Relaxed point defects in SePSClZn4 (I-4)

Each is one defect in a periodic cell, named by the atoms that it adds and removes. Nearby atoms may have rearranged, and its site needn't be the most stable one. Unless it was free, the lattice is the bulk crystal's, which may come from another functional.

One Zn vacancy (Cl6P6S6Se6Zn23, charge -2), relaxed in r2SCAN:
47
Lattice="2.8097 -8.4292 -5.4507 2.8097 8.4292 -5.4507 8.4292 -2.8097 5.4507" pbc="T T T"
S 5.639 -2.774 -8.185
Cl 8.565 -0.127 -8.095
Zn 6.883 -1.388 -6.746
Zn 4.49 1.567 -6.724
Zn 4.63 -4.12 -6.583
P 5.6 0.013 -5.469
Se 8.427 -2.82 -5.444
Se 2.863 -8.329 -5.348
P 5.4 -5.744 -5.252
Zn 7.108 -4.6 -4.382
Zn 12.788 -4.412 -4.354
Zn 4.143 -1.179 -4.179
Zn 9.823 -1.225 -4.166
Zn 7.085 1.212 -4.23
Zn 4.16 4.449 -4.214
S 2.863 -5.63 -2.752
Cl 5.682 2.84 -2.764
S 8.449 -5.65 -2.74
Cl 11.172 -2.79 -2.729
Cl 5.582 -2.685 -2.716
S 2.77 0.028 -2.727
S 8.418 -0.001 -2.736
Cl 11.175 2.818 -2.74
S 8.443 5.587 -2.728
Zn 7.218 -7.02 -1.292
Zn 3.922 -4.278 -1.289
Zn 9.643 -4.25 -1.292
Zn 7.157 -1.377 -1.297
Zn 9.642 1.378 -1.297
Zn 7.213 4.238 -1.276
Zn 9.648 -9.976 -1.185
Zn 1.55 -1.253 -1.167
Zn 3.851 1.394 -1.126
Se 5.615 -5.617 -0.052
P 8.449 -8.432 0.002
Se 11.25 -5.595 -0.029
P 2.813 -2.771 -0.007
P 8.402 -2.817 -0.03
Se 5.591 0.009 -0.012
Se 11.221 0.012 0.007
P 8.416 2.785 0.004
Zn 10.011 -7.316 1.226
Zn 6.978 -4.058 1.25
Zn 4.25 -1.586 1.311
Zn 9.827 -1.585 1.257
Zn 7.008 1.533 1.286
Cl 8.401 -0.043 2.668

One Zn vacancy (Cl6P6S6Se6Zn23, charge -1, atomic moments summing to 0.5 μB), relaxed in r2SCAN:
47
Lattice="2.8097 -8.4292 -5.4507 2.8097 8.4292 -5.4507 8.4292 -2.8097 5.4507" pbc="T T T"
S 5.617 -2.78 -8.195
Cl 8.538 -0.111 -8.097
Zn 4.305 -4.114 -6.794
Zn 4.529 1.564 -6.755
Zn 6.875 -1.422 -6.745
P 5.663 -5.5 -5.582
P 5.612 0.003 -5.485
Se 2.824 2.808 -5.468
Se 8.421 2.798 -5.461
Se 2.945 -8.29 -5.379
Se 8.401 -2.839 -5.43
P 11.244 -0.041 -5.432
Zn 12.83 -4.354 -4.349
Zn 4.147 -1.202 -4.24
Zn 7.085 1.181 -4.217
Zn 4.155 4.435 -4.21
Zn 7.031 -4.396 -4.123
Zn 9.805 -1.257 -4.149
S 2.926 -5.644 -2.794
S 8.391 -5.642 -2.711
Cl 5.656 -2.774 -2.742
Cl 11.173 -2.817 -2.716
S 2.791 -0.03 -2.743
S 8.421 -0.007 -2.719
Cl 5.618 2.806 -2.723
Cl 11.195 2.808 -2.719
S 8.421 5.592 -2.711
Zn 7.194 -7.049 -1.25
Zn 3.921 -4.317 -1.263
Zn 9.617 -4.236 -1.288
Zn 9.639 1.364 -1.265
Zn 7.198 4.246 -1.253
Zn 1.542 -1.322 -1.195
Zn 7.203 -1.346 -1.248
Zn 3.971 1.278 -1.238
Zn 9.632 -10.024 -1.149
Se 11.182 -5.618 0
P 2.824 -2.792 0.002
P 8.4 -2.814 0.014
Se 5.602 0.003 0.031
P 8.45 2.828 0.01
Zn 9.894 -1.602 1.233
Zn 9.942 -7.342 1.295
Zn 6.958 -4.051 1.278
Zn 4.217 -1.585 1.344
Zn 6.974 1.633 1.257
Cl 8.449 0.058 2.681

One interstitial Cl atom (Cl7P6S6Se6Zn24, charge +1), relaxed in r2SCAN:
49
Lattice="2.8097 -8.4292 -5.4507 2.8097 8.4292 -5.4507 8.4292 -2.8097 5.4507" pbc="T T T"
S 5.631 -2.827 -8.166
Zn 4.21 -4.037 -6.777
Zn 6.848 -1.498 -6.691
Zn 4.462 1.438 -6.747
Se 8.482 -2.835 -5.494
P 5.69 0.015 -5.477
Se 2.895 2.812 -5.469
P 5.357 -5.25 -5.167
Zn 4.155 -1.206 -4.361
Zn 9.811 -1.196 -4.278
Zn 7.197 1.235 -4.279
Zn 12.724 -4.403 -4.17
Zn 4.182 4.46 -4.226
Zn 4.197 -6.97 -4.148
Zn 7.007 -4.108 -3.998
Cl 6.116 3.011 -3.08
S 2.667 -0.185 -2.86
Cl 5.675 -8.426 -2.793
S 2.851 -5.618 -2.768
S 8.411 -5.523 -2.797
Cl 11.296 -2.806 -2.759
S 8.491 0 -2.781
Cl 11.24 2.756 -2.757
Cl 5.63 -2.632 -2.658
Zn 9.643 -4.168 -1.351
Zn 4.162 0.413 -1.388
Zn 7.316 4.233 -1.35
Zn 9.737 -9.88 -1.262
Zn 7.332 -6.962 -1.336
Zn 1.491 -1.514 -1.338
Zn 7.337 -1.339 -1.305
Zn 9.682 1.305 -1.279
Zn 4.003 -4.333 -1.207
Cl 4.006 2.708 -1.175
P 8.484 -8.434 -0.061
Se 5.734 -5.622 -0.127
Se 11.121 -5.56 -0.04
P 2.841 -2.784 -0.033
P 8.488 -2.774 -0.015
Se 0.056 -0.04 -0.02
P 8.522 2.817 -0.046
Se 5.772 -0.106 0.15
Zn 6.911 1.819 1.134
Zn 6.986 -3.987 1.167
Zn 9.889 -1.49 1.224
Zn 9.88 -7.229 1.252
Zn 4.285 -1.685 1.329
S 5.736 -2.796 2.722
Cl 8.556 -0.002 2.742

One interstitial Cl atom (Cl7P6S6Se6Zn24, charge -1), loosely relaxed in r2SCAN:
49
Lattice="2.8097 -8.4292 -5.4507 2.8097 8.4292 -5.4507 8.4292 -2.8097 5.4507" pbc="T T T"
S 5.895 -2.558 -8.18
Zn 4.592 1.396 -6.906
Zn 4.711 -3.937 -6.679
Zn 7.103 -1.295 -6.698
Se 3.007 2.796 -5.795
Se 2.859 -2.797 -5.523
P 5.718 0.032 -5.476
P 5.749 -5.544 -5.449
Se 8.487 -2.798 -5.343
P 11.165 -0.005 -5.28
Zn 4.141 -6.74 -4.438
Zn 4.232 -1.203 -4.265
Zn 4.128 4.433 -4.3
Zn 12.762 -4.42 -4.161
Zn 7.066 1.323 -4.182
Zn 7.1 -4.371 -4.084
Zn 9.723 -1.168 -4.011
S 2.962 -5.593 -2.825
S 2.831 -0.044 -2.847
Cl 5.576 2.835 -2.775
Cl 5.784 -8.394 -2.727
Cl 5.644 -2.797 -2.744
Cl 11.299 -2.829 -2.726
S 8.336 0.076 -2.661
S 8.232 5.448 -2.707
S 8.419 -5.57 -2.648
Zn 1.579 -1.34 -1.36
Zn 3.927 1.432 -1.443
Zn 4.065 -4.215 -1.282
Zn 7.262 -6.982 -1.203
Zn 9.623 -4.221 -1.214
Zn 7.17 -1.274 -1.172
Zn 9.643 1.354 -1.219
Zn 7.181 4.151 -1.158
Zn 9.32 -10.022 -1.143
Se 5.452 0.07 -0.163
P 2.805 -2.768 -0.073
Se 5.652 -5.563 -0.002
P 8.431 -2.735 0.027
P 8.44 2.752 0.117
Zn 10.057 -1.544 1.083
Zn 9.994 -7.256 1.179
Zn 4.273 -1.588 1.223
Zn 6.994 -3.96 1.321
Zn 6.837 1.583 1.258
Cl 9.945 0.395 2.353
Cl 7.173 -0.305 2.549
Cl 8.414 -5.528 2.695
Se 8.392 -2.788 5.362

One interstitial S atom (Cl6P6S7Se6Zn24, charge -2), loosely relaxed in r2SCAN:
49
Lattice="2.8097 -8.4292 -5.4507 2.8097 8.4292 -5.4507 8.4292 -2.8097 5.4507" pbc="T T T"
S 5.863 -2.305 -8.111
Zn 4.757 -4.012 -6.936
Zn 4.897 1.51 -6.933
Zn 7.07 -1.203 -6.601
Se 2.903 -2.834 -5.621
P 5.772 -5.529 -5.537
P 5.444 5.543 -5.459
Se 8.471 -2.756 -5.356
P 5.716 0.126 -5.38
P 11.137 0.015 -5.249
Zn 4.213 -6.748 -4.49
Zn 3.802 4.242 -4.485
Zn 4.137 -1.171 -4.366
Zn 7.106 -4.378 -4.132
Zn 12.736 -4.397 -4.148
Zn 7.045 1.401 -4.07
Zn 9.757 -1.203 -3.931
S 1.98 3.387 -3.509
S 3.086 -5.482 -2.913
Cl 11.094 -3.026 -2.852
S 2.852 -0.076 -2.811
Cl 5.752 -8.315 -2.708
S 8.379 -5.599 -2.66
Cl 5.655 -2.792 -2.713
S 8.261 0.032 -2.664
Cl 5.687 2.811 -2.656
S 8.266 5.556 -2.709
Zn 3.999 1.356 -1.386
Zn 4.07 -4.136 -1.271
Zn 1.559 -1.361 -1.348
Zn 9.345 -9.905 -1.187
Zn 7.233 -6.949 -1.161
Zn 9.629 -4.239 -1.246
Zn 7.168 -1.346 -1.156
Zn 9.551 1.277 -1.165
Zn 7.176 4.209 -1.17
Se 11.332 -0.28 -0.899
Se 5.631 -5.517 0.041
Se 5.478 -0.043 0
P 8.484 -2.747 0.053
P 8.421 2.778 0.087
Zn 10.118 -1.467 1.052
Zn 9.979 -7.186 1.161
Zn 7.01 -3.913 1.327
Zn 4.104 -1.665 1.261
Zn 6.904 1.544 1.325
Cl 8.466 -5.489 2.643
Cl 7.649 -0.104 2.806
Se 8.379 -2.751 5.347

One interstitial S atom (Cl6P6S7Se6Zn24, charge -1, atomic moments summing to 0.7 μB), relaxed in r2SCAN:
49
Lattice="2.8097 -8.4292 -5.4507 2.8097 8.4292 -5.4507 8.4292 -2.8097 5.4507" pbc="T T T"
S 5.721 -2.367 -8.156
Zn 4.496 1.402 -6.868
Zn 4.641 -3.972 -6.789
Zn 7.002 -1.19 -6.685
Se 8.45 -2.756 -5.467
P 5.676 -5.546 -5.386
P 11.17 0.026 -5.422
P 5.629 0.088 -5.413
P 5.502 5.529 -5.386
Zn 4.084 -6.778 -4.371
Zn 4.245 -1.314 -4.254
Zn 7.12 -4.306 -4.152
Zn 12.701 -4.301 -4.225
Zn 7.045 1.347 -4.169
Zn 3.921 4.392 -4.18
Zn 9.741 -1.166 -4.147
S 2.612 2.891 -2.936
Cl 5.695 -8.331 -2.767
S 2.859 -5.591 -2.819
Cl 11.218 -2.788 -2.791
S 2.824 -0.32 -2.771
S 8.335 0.022 -2.758
S 8.343 5.62 -2.768
S 8.417 -5.548 -2.716
Cl 5.643 -2.83 -2.723
Cl 5.918 2.791 -2.628
Zn 3.855 1.384 -1.452
Zn 9.531 1.432 -1.368
Zn 9.49 -9.823 -1.343
Zn 7.22 -6.922 -1.27
Zn 3.973 -4.242 -1.255
Zn 9.629 -4.202 -1.263
Zn 1.528 -1.489 -1.286
Zn 7.223 -1.247 -1.163
Zn 7.264 4.26 -1.233
Se 11.248 0.012 -0.486
Se 11.268 -5.634 -0.133
Se 5.483 0.047 -0.088
Se 5.627 -5.55 -0.035
P 8.478 -2.722 0.031
P 8.444 2.814 0.067
Zn 9.925 -7.219 1.154
Zn 6.973 -3.929 1.238
Zn 4.198 -1.603 1.185
Zn 10.087 -1.592 1.2
Zn 6.884 1.597 1.234
Cl 8.362 -5.573 2.632
Cl 7.865 0.001 2.66
Se 8.39 -2.752 5.288

One interstitial Se atom (Cl6P6S6Se7Zn24, charge -2), loosely relaxed in r2SCAN:
49
Lattice="2.8097 -8.4292 -5.4507 2.8097 8.4292 -5.4507 8.4292 -2.8097 5.4507" pbc="T T T"
S 6.001 -2.366 -8.008
Zn 4.758 -4.107 -6.984
Zn 4.647 1.558 -6.892
Zn 7.109 -1.145 -6.46
Se 2.937 -2.895 -5.623
P 5.739 -5.567 -5.517
P 5.537 5.606 -5.514
P 5.591 0.179 -5.418
P 11.121 0.032 -5.284
Se 8.548 -2.629 -5.169
Zn 4.233 -6.785 -4.367
Zn 4.159 -1.237 -4.33
Zn 7.157 -4.38 -4.211
Zn 12.851 -4.51 -4.128
Zn 6.864 1.52 -4.132
Zn 4.163 4.523 -4.079
Se 2.158 3.349 -3.771
Zn 9.836 -0.945 -3.671
S 3.017 -5.519 -2.856
Cl 11.306 -3.342 -2.79
Cl 5.601 -2.779 -2.773
S 2.821 -0.104 -2.831
Cl 5.728 -8.314 -2.71
S 8.374 -5.638 -2.701
S 8.022 0.205 -2.703
S 8.287 5.589 -2.685
Cl 5.671 2.971 -2.581
Zn 1.526 -1.352 -1.351
Se 10.863 -0.582 -1.419
Zn 3.948 1.305 -1.362
Zn 9.671 -4.313 -1.287
Zn 4.087 -4.151 -1.314
Zn 9.4 -9.887 -1.166
Zn 7.206 -6.94 -1.185
Zn 7.175 -1.323 -1.21
Zn 9.513 1.349 -1.228
Zn 7.211 4.34 -1.047
Se 11.212 -11.193 -0.044
Se 5.594 -5.521 0.022
P 8.4 -2.851 -0.04
Se 5.509 -0.019 -0.004
P 8.447 2.81 0.084
Zn 10.038 -1.621 0.944
Zn 10.035 -7.265 1.082
Zn 4.18 -1.632 1.247
Zn 6.975 -3.955 1.342
Zn 6.944 1.546 1.305
Cl 8.405 -5.464 2.687
Cl 7.757 -0.119 2.795

One interstitial Se atom (Cl6P6S6Se7Zn24, charge -1, atomic moments summing to 0.7 μB), loosely relaxed in r2SCAN:
49
Lattice="2.8097 -8.4292 -5.4507 2.8097 8.4292 -5.4507 8.4292 -2.8097 5.4507" pbc="T T T"
S 5.901 -2.429 -8.047
Zn 4.627 -4.088 -6.988
Zn 4.666 1.611 -6.857
Zn 7.046 -1.171 -6.525
P 5.69 -5.576 -5.61
P 5.569 5.579 -5.481
P 5.578 0.165 -5.432
P 11.141 0.015 -5.262
Se 8.502 -2.641 -5.247
Zn 4.233 -6.788 -4.372
Zn 7.1 -4.373 -4.271
Zn 4.19 -1.254 -4.316
Zn 6.892 1.464 -4.157
Zn 12.795 -4.44 -4.134
Zn 4.28 4.481 -3.995
Se 2.277 3.234 -3.909
Zn 9.807 -1.026 -3.729
S 3.027 -5.512 -2.865
Cl 11.219 -3.157 -2.828
Cl 5.62 -2.8 -2.782
S 2.851 -0.194 -2.761
Cl 5.698 -8.335 -2.715
S 8.324 -5.617 -2.727
S 8.081 0.171 -2.718
S 8.33 5.622 -2.686
Cl 5.712 2.937 -2.581
Zn 3.977 1.274 -1.359
Zn 9.625 -4.288 -1.325
Zn 4.109 -4.161 -1.31
Zn 1.509 -1.413 -1.282
Zn 9.498 1.485 -1.35
Zn 9.448 -9.865 -1.174
Zn 7.219 -6.955 -1.176
Zn 7.19 -1.301 -1.193
Se 10.901 -0.45 -1.224
Zn 7.247 4.375 -1.055
Se 11.33 -5.652 -0.181
Se 5.599 -5.553 0.015
P 8.395 -2.846 -0.029
Se 5.538 -0.003 0.019
P 8.436 2.825 0.099
Zn 10.042 -7.247 1.087
Zn 10.027 -1.791 1.122
Zn 6.946 -3.967 1.314
Zn 4.195 -1.62 1.256
Zn 6.935 1.58 1.324
Cl 8.372 -5.48 2.698
Cl 7.853 0 2.872
Se 8.405 -2.771 5.411

One interstitial P atom (Cl6P7S6Se6Zn24, charge +1), loosely relaxed in r2SCAN:
49
Lattice="2.8097 -8.4292 -5.4507 2.8097 8.4292 -5.4507 8.4292 -2.8097 5.4507" pbc="T T T"
S 5.337 -3.039 -8.64
Zn 7.036 -1.539 -8.235
S 5.623 2.759 -8.08
Zn 4.475 1.281 -6.698
Zn 4.97 -3.536 -6.36
P 6.574 -1.778 -6.001
P 5.644 -5.495 -5.44
Se 13.98 -2.755 -5.42
P 11.275 -0.032 -5.365
Se 8.39 2.803 -5.376
P 5.561 5.617 -5.414
Se 2.863 -2.786 -5.314
Se 8.415 -2.836 -5.067
P 5.609 -0.047 -5.118
Zn 4.126 4.193 -4.376
Zn 4.068 -6.635 -4.311
Zn 12.457 -4.317 -4.346
Zn 3.958 -1.134 -3.956
Zn 9.84 -1.123 -4.033
Zn 7.135 1.265 -4.027
Zn 7.066 -4.607 -3.926
Cl 5.751 -8.257 -2.995
Cl 5.522 2.849 -2.737
Cl 11.209 2.803 -2.664
S 8.325 5.63 -2.679
S 8.524 -5.712 -2.576
Cl 5.591 -2.896 -2.605
Cl 11.314 -2.888 -2.648
S 8.425 -0.01 -2.619
S 2.642 0.088 -2.581
Zn 9.621 -9.827 -1.325
Zn 7.056 4.266 -1.294
Zn 4.02 -4.246 -1.217
Zn 1.487 -1.367 -1.191
Zn 7.193 -1.421 -1.223
Zn 3.955 1.39 -1.187
Zn 9.645 1.386 -1.201
Zn 9.68 -4.305 -1.13
Zn 7.299 -6.908 -1.041
Se 11.203 -0.193 -0.091
Se 5.598 -0.003 -0.066
P 8.245 2.795 -0.061
P 8.388 -2.865 0.049
Zn 4.33 -1.623 1.165
Zn 9.935 -7.247 1.326
Zn 6.917 -4.013 1.338
Zn 9.741 -1.577 1.339
Zn 6.969 1.496 1.319
Cl 8.29 -0.082 2.683

One interstitial P atom (Cl6P7S6Se6Zn24, charge +3), loosely relaxed in r2SCAN:
49
Lattice="2.8097 -8.4292 -5.4507 2.8097 8.4292 -5.4507 8.4292 -2.8097 5.4507" pbc="T T T"
Se 5.586 0.14 -10.757
Zn 7.742 -2.011 -8.392
S 5.568 2.945 -8.042
S 5.509 -2.516 -7.896
Zn 4.32 1.422 -6.822
Zn 4.189 -4.283 -6.644
Se 8.391 -2.682 -5.76
P 5.955 -2.026 -5.809
P 5.585 -5.583 -5.444
P 5.501 0.005 -5.376
Se 8.385 2.821 -5.372
P 5.537 5.715 -5.166
Zn 7.267 -4.511 -4.414
Zn 9.716 -1.062 -4.268
Zn 4.484 3.875 -4.328
Zn 7.14 1.135 -4.157
Zn 12.562 -4.167 -4.112
Zn 4.149 -6.671 -4.05
Zn 3.988 -1.236 -4.013
S 8.43 -5.537 -2.749
Cl 11.166 -2.716 -2.723
S 8.423 -0.036 -2.672
Cl 5.691 2.691 -2.691
Cl 5.499 -8.205 -2.633
S 2.647 -0.066 -2.595
Cl 11.242 2.822 -2.576
Cl 5.397 -2.7 -2.537
Zn 7.218 -6.843 -1.255
Zn 7.382 4.146 -1.305
Zn 9.636 -9.82 -1.2
Zn 9.581 -4.212 -1.24
Zn 7.152 -1.377 -1.242
Zn 9.647 1.37 -1.207
Zn 4.047 -4.178 -1.132
Zn 1.42 -1.345 -1.08
Zn 3.839 1.222 -1.127
P 8.407 -8.332 -0.024
Se 11.141 -5.584 0.021
P 8.368 -2.804 0.029
Se 11.196 -0.108 0.049
Se 5.631 0.065 0.01
P 8.481 2.801 0.136
Zn 4.631 -1.722 1.156
Zn 9.83 -7.191 1.329
Zn 7.059 -4.109 1.329
Zn 6.982 1.604 1.347
Zn 9.795 -1.658 1.351
Cl 8.41 0.018 2.749
S 5.733 -2.845 2.789

One interstitial P atom (Cl6P7S6Se6Zn24, charge -1), loosely relaxed in r2SCAN:
49
Lattice="2.8097 -8.4292 -5.4507 2.8097 8.4292 -5.4507 8.4292 -2.8097 5.4507" pbc="T T T"
S 5.58 -2.712 -8.152
Cl 8.476 -0.027 -8.14
Zn 4.547 -4.21 -6.68
Zn 6.877 -1.415 -6.705
Zn 4.484 1.575 -6.588
Se 2.844 -8.404 -5.419
P 5.731 -5.687 -5.411
Se 2.919 -2.84 -5.407
Se 8.45 -2.803 -5.445
P 5.693 0.041 -5.432
Se 8.448 2.773 -5.408
Zn 3.82 4.765 -4.532
Zn 4.196 -6.79 -4.172
Zn 9.897 -1.297 -4.196
Zn 4.163 -1.104 -4.211
Zn 7.122 -4.403 -4.149
Zn 12.665 -4.338 -4.147
Zn 7.104 1.164 -3.99
Cl 4.551 2.81 -3.529
S 2.858 -5.592 -2.691
S 8.493 -5.632 -2.687
Cl 5.694 -2.858 -2.663
Cl 11.241 -2.874 -2.726
S 8.488 -0.219 -2.741
S 2.922 0.117 -2.688
S 8.492 5.544 -2.622
P 6.138 2.374 -2.244
Zn 9.432 1.391 -1.411
Zn 9.677 -9.875 -1.25
Zn 1.741 -1.172 -1.253
Zn 7.146 4.174 -1.271
Zn 7.267 -6.946 -1.208
Zn 4.068 -4.261 -1.202
Zn 9.72 -4.317 -1.206
Zn 7.287 -1.466 -1.185
Zn 4.387 1.33 -1.056
Se 11.055 0.073 -0.265
P 8.488 -8.424 0.022
P 2.83 -2.736 -0.042
P 8.521 -2.887 0.087
P 8.461 2.813 0.061
Se 5.74 -0.214 0.258
Zn 9.918 -7.193 1.299
Zn 7.007 -4.069 1.306
Zn 9.967 -1.558 1.252
Zn 7.051 1.552 1.324
Zn 4.26 -1.735 1.419
Cl 8.463 -5.626 2.714
Cl 8.55 -0.013 2.783

One interstitial P atom (Cl6P7S6Se6Zn24, charge -3), loosely relaxed in r2SCAN:
49
Lattice="2.8097 -8.4292 -5.4507 2.8097 8.4292 -5.4507 8.4292 -2.8097 5.4507" pbc="T T T"
S 6.008 -2.387 -8.073
Zn 4.719 -4.205 -7.187
Zn 4.674 1.566 -6.867
Zn 7.068 -1.168 -6.508
P 5.719 -5.54 -5.58
Se 2.944 -2.922 -5.639
P 5.549 5.595 -5.499
P 5.616 0.175 -5.408
Se 8.39 2.886 -5.399
P 11.121 0.064 -5.306
Se 8.536 -2.605 -5.196
Zn 4.19 -6.731 -4.435
Zn 4.141 -1.236 -4.374
Zn 7.114 -4.345 -4.247
Zn 4.077 4.431 -4.211
Zn 12.805 -4.527 -4.119
Zn 6.89 1.45 -4.058
P 2.153 3.315 -3.854
Zn 9.762 -0.815 -3.704
S 3.019 -5.503 -2.861
Cl 11.305 -3.372 -2.766
Cl 5.611 -2.815 -2.771
S 2.859 -0.13 -2.814
Cl 5.726 -8.311 -2.715
S 8.327 -5.596 -2.714
S 8.311 5.592 -2.707
S 8.045 0.235 -2.582
Cl 5.65 2.967 -2.597
Se 10.904 -0.589 -1.526
Zn 3.963 1.298 -1.358
Zn 9.682 -4.32 -1.289
Zn 4.096 -4.156 -1.306
Zn 1.555 -1.361 -1.345
Zn 9.398 -9.881 -1.167
Zn 7.191 -6.92 -1.204
Zn 7.187 -1.334 -1.204
Zn 7.154 4.357 -1.122
Zn 9.746 1.189 -0.513
P 8.434 -2.847 -0.03
Se 5.513 -0.013 0.017
P 8.385 2.871 0.046
Zn 10.055 -1.587 0.986
Zn 9.965 -7.176 1.163
Zn 4.179 -1.626 1.25
Zn 6.998 -3.974 1.32
Zn 6.931 1.61 1.317
Cl 8.543 -5.467 2.633
Cl 7.733 -0.082 2.793
Se 8.392 -2.767 5.392

One interstitial P atom (Cl6P7S6Se6Zn24, charge +2, atomic moments summing to 0.6 μB), loosely relaxed in r2SCAN:
49
Lattice="2.8097 -8.4292 -5.4507 2.8097 8.4292 -5.4507 8.4292 -2.8097 5.4507" pbc="T T T"
S 5.329 -3.031 -8.628
Zn 7.076 -1.651 -8.305
S 5.617 2.776 -8.068
Zn 4.414 1.281 -6.757
Zn 4.821 -3.66 -6.407
P 6.492 -1.859 -5.932
P 5.653 -5.523 -5.427
P 11.271 -0.011 -5.369
Se 8.388 2.822 -5.373
P 5.55 5.643 -5.369
Se 2.822 -2.781 -5.332
P 5.677 -0.03 -5.212
Se 8.415 -2.79 -5.127
Zn 12.48 -4.272 -4.373
Zn 4.132 4.164 -4.379
Zn 4.055 -6.643 -4.29
Zn 4.035 -1.199 -3.994
Zn 9.829 -1.068 -4.024
Zn 7.17 1.27 -4.027
Zn 7.047 -4.564 -3.932
Cl 5.653 -8.322 -2.873
Cl 11.3 -2.873 -2.67
Cl 5.547 2.819 -2.746
S 8.347 5.633 -2.669
S 8.507 -5.683 -2.599
Cl 5.561 -2.845 -2.602
S 8.413 0.001 -2.597
S 2.727 0.066 -2.631
Cl 11.213 2.801 -2.644
Zn 9.625 -9.811 -1.315
Zn 7.102 4.225 -1.337
Zn 4 -4.241 -1.183
Zn 1.529 -1.358 -1.228
Zn 7.188 -1.397 -1.185
Zn 3.984 1.391 -1.209
Zn 9.648 1.394 -1.195
Zn 9.639 -4.283 -1.138
Zn 7.312 -6.864 -1.028
Se 11.204 -0.194 -0.09
Se 11.2 -11.178 -0.005
Se 5.596 0.018 -0.024
P 8.263 2.794 -0.033
P 8.382 -2.85 0.068
Zn 4.355 -1.617 1.193
Zn 6.924 -4.016 1.347
Zn 9.759 -1.585 1.345
Zn 6.988 1.495 1.347
Zn 9.905 -7.236 1.357
Cl 8.324 -0.07 2.707

One interstitial P atom (Cl6P7S6Se6Zn24, charge -2, atomic moments summing to 0.6 μB), loosely relaxed in r2SCAN:
49
Lattice="2.8097 -8.4292 -5.4507 2.8097 8.4292 -5.4507 8.4292 -2.8097 5.4507" pbc="T T T"
S 6.047 -2.385 -8.027
Zn 4.641 -4.109 -7.152
Zn 4.718 1.553 -6.875
Zn 7.141 -1.172 -6.474
P 5.692 -5.521 -5.633
Se 2.918 -2.882 -5.643
P 5.554 5.606 -5.512
P 5.657 0.168 -5.398
P 11.12 0.042 -5.286
Se 8.591 -2.649 -5.175
Zn 4.169 -6.714 -4.474
Zn 4.147 -1.211 -4.376
Zn 7.108 -4.353 -4.278
Zn 4.08 4.489 -4.188
Zn 12.89 -4.485 -4.085
Zn 6.903 1.507 -4.076
P 2.12 3.369 -3.836
Zn 9.804 -0.875 -3.668
S 3.018 -5.502 -2.877
Cl 11.36 -3.328 -2.762
Cl 5.616 -2.792 -2.783
S 2.834 -0.066 -2.85
Cl 5.736 -8.318 -2.721
S 8.311 -5.606 -2.721
S 8.305 5.554 -2.677
S 8.045 0.236 -2.595
Cl 5.659 2.977 -2.597
Zn 1.564 -1.355 -1.37
Se 10.91 -0.63 -1.445
Zn 9.65 -4.295 -1.313
Zn 4.097 -4.153 -1.318
Zn 3.966 1.29 -1.341
Zn 7.191 -6.947 -1.196
Zn 7.145 -1.355 -1.204
Zn 9.385 -9.909 -1.147
Zn 7.226 4.281 -1.07
Zn 9.548 1.177 -0.903
Se 5.594 -5.531 0.03
P 8.415 -2.838 -0.027
Se 5.503 -0.022 0.021
P 8.463 2.793 0.177
Zn 9.995 -1.554 1.007
Zn 9.961 -7.175 1.149
Zn 6.991 -3.975 1.323
Zn 4.168 -1.638 1.284
Zn 6.907 1.552 1.36
Cl 8.524 -5.486 2.639
Cl 7.737 -0.118 2.822
Se 8.402 -2.784 5.376

One interstitial Zn atom (Cl6P6S6Se6Zn25, charge +2), relaxed in r2SCAN:
49
Lattice="2.8097 -8.4292 -5.4507 2.8097 8.4292 -5.4507 8.4292 -2.8097 5.4507" pbc="T T T"
Se 5.633 -0.018 -10.833
S 5.604 -2.788 -8.162
Zn 6.82 -1.411 -6.742
Zn 4.44 1.503 -6.704
Zn 4.515 -4.012 -6.556
Se 8.411 -2.765 -5.473
P 5.609 0.015 -5.462
Se 8.403 2.79 -5.454
P 5.618 -5.606 -5.406
P 11.213 0.035 -5.41
P 5.597 5.614 -5.436
Zn 4.136 -6.798 -4.174
Zn 7.07 -4.35 -4.198
Zn 12.67 -4.405 -4.155
Zn 4.168 -1.189 -4.204
Zn 9.759 -1.191 -4.187
Zn 7.06 1.201 -4.193
Zn 4.113 4.44 -4.19
Cl 5.645 -8.402 -2.706
S 2.818 -5.579 -2.714
S 8.378 -5.541 -2.69
Cl 5.635 -2.78 -2.727
Cl 11.187 -2.819 -2.699
S 2.828 -0.025 -2.702
S 8.4 -0.004 -2.721
Cl 5.601 2.808 -2.71
Cl 11.232 2.831 -2.7
Zn 7.166 -1.419 -1.422
Zn 3.934 1.513 -1.399
Zn 7.212 -6.965 -1.254
Zn 9.734 -4.245 -1.339
Zn 4.01 -4.259 -1.221
Zn 1.586 -1.35 -1.23
Zn 9.584 1.315 -1.236
Zn 7.133 4.246 -1.224
Zn 9.589 -9.954 -1.044
Se 11.205 -5.585 0.032
P 8.404 -2.823 0.005
Se 5.587 0.02 0.024
Se 11.23 0.014 -0.016
P 8.438 2.844 -0.023
Zn 10.049 -1.683 1.181
Zn 6.839 1.824 1.183
Zn 9.885 -7.215 1.28
Zn 7.039 -4.24 1.283
Zn 4.092 -1.54 1.337
Zn 7.101 -1.412 1.351
S 5.666 -2.778 2.707
Cl 8.384 -0.08 2.753
